Relaxed crystal structures

GeICl (P3m1), relaxed in r2SCAN+D4:
{"group": "P3m1", "cell": {"a": 4.086, "c": 6.378}, "sites": [["Ge", "1a", 0, 0, 0], ["I", "1b", "1/3", "2/3", 0.2831], ["Cl", "1c", "2/3", "1/3", 0.784]]}

LiGeI3 (R3m), relaxed in r2SCAN+D4:
{"group": "R3m", "cell": {"a": 4.352, "c": 31.894}, "sites": [["I", "3a", 0, 0, 0], ["Ge", "3a", 0, 0, 0.3851], ["I", "3a", 0, 0, 0.7729], ["Li", "3a", 0, 0, 0.8664], ["I", "3a", 0, 0, 0.558]]}

ZnGeI4 (Pm), relaxed in r2SCAN+D4:
{"group": "Pm", "cell": {"a": 7.129, "b": 4.26, "c": 7.543, "beta": 89.36}, "sites": [["Ge", "1a", 0.971, 0, 0.477], ["Zn", "1b", 0.4028, 0.5, 0.6773], ["I", "1b", 0.7671, 0.5, 0.7043], ["I", "1b", 0.2668, 0.5, 0.3588], ["I", "1a", 0.2824, 0, 0.8581], ["I", "1a", 0.7675, 0, 0.1964]]}

La2GeICl (R3m), relaxed in r2SCAN+D4:
{"group": "R3m", "cell": {"a": 4.433, "c": 30.379}, "sites": [["Ge", "3a", 0, 0, 0], ["La", "3a", 0, 0, 0.3883], ["La", "3a", 0, 0, 0.6098], ["I", "3a", 0, 0, 0.791], ["Cl", "3a", 0, 0, 0.2279]]}

Ge4ICl (P3m1), relaxed in r2SCAN+D4:
{"group": "P3m1", "cell": {"a": 4.06, "c": 11.693}, "sites": [["Cl", "1a", 0, 0, 0], ["Ge", "1a", 0, 0, 0.1856], ["Ge", "1b", "1/3", "2/3", 0.2507], ["Ge", "1b", "1/3", "2/3", 0.4604], ["Ge", "1c", "2/3", "1/3", 0.5269], ["I", "1c", "2/3", "1/3", 0.7418]]}

LiGeI3 (Cm), relaxed in r2SCAN+D4:
{"group": "Cm", "cell": {"a": 13.68, "b": 4.333, "c": 7.341, "beta": 118.62}, "sites": [["Ge", "2a", 0, 0, 0], ["I", "2a", 0.1889, 0, 0.9528], ["I", "2a", 0.596, 0, 0.3225], ["I", "2a", 0.3908, 0, 0.6748], ["Li", "2a", 0.5916, 0, 0.6876]]}

LaAlGeI2 (R3m), relaxed in r2SCAN+D4:
{"group": "R3m", "cell": {"a": 4.3, "c": 31.583}, "sites": [["Ge", "3a", 0, 0, 0], ["La", "3a", 0, 0, 0.2804], ["I", "3a", 0, 0, 0.5463], ["Al", "3a", 0, 0, 0.6946], ["I", "3a", 0, 0, 0.7735]]}
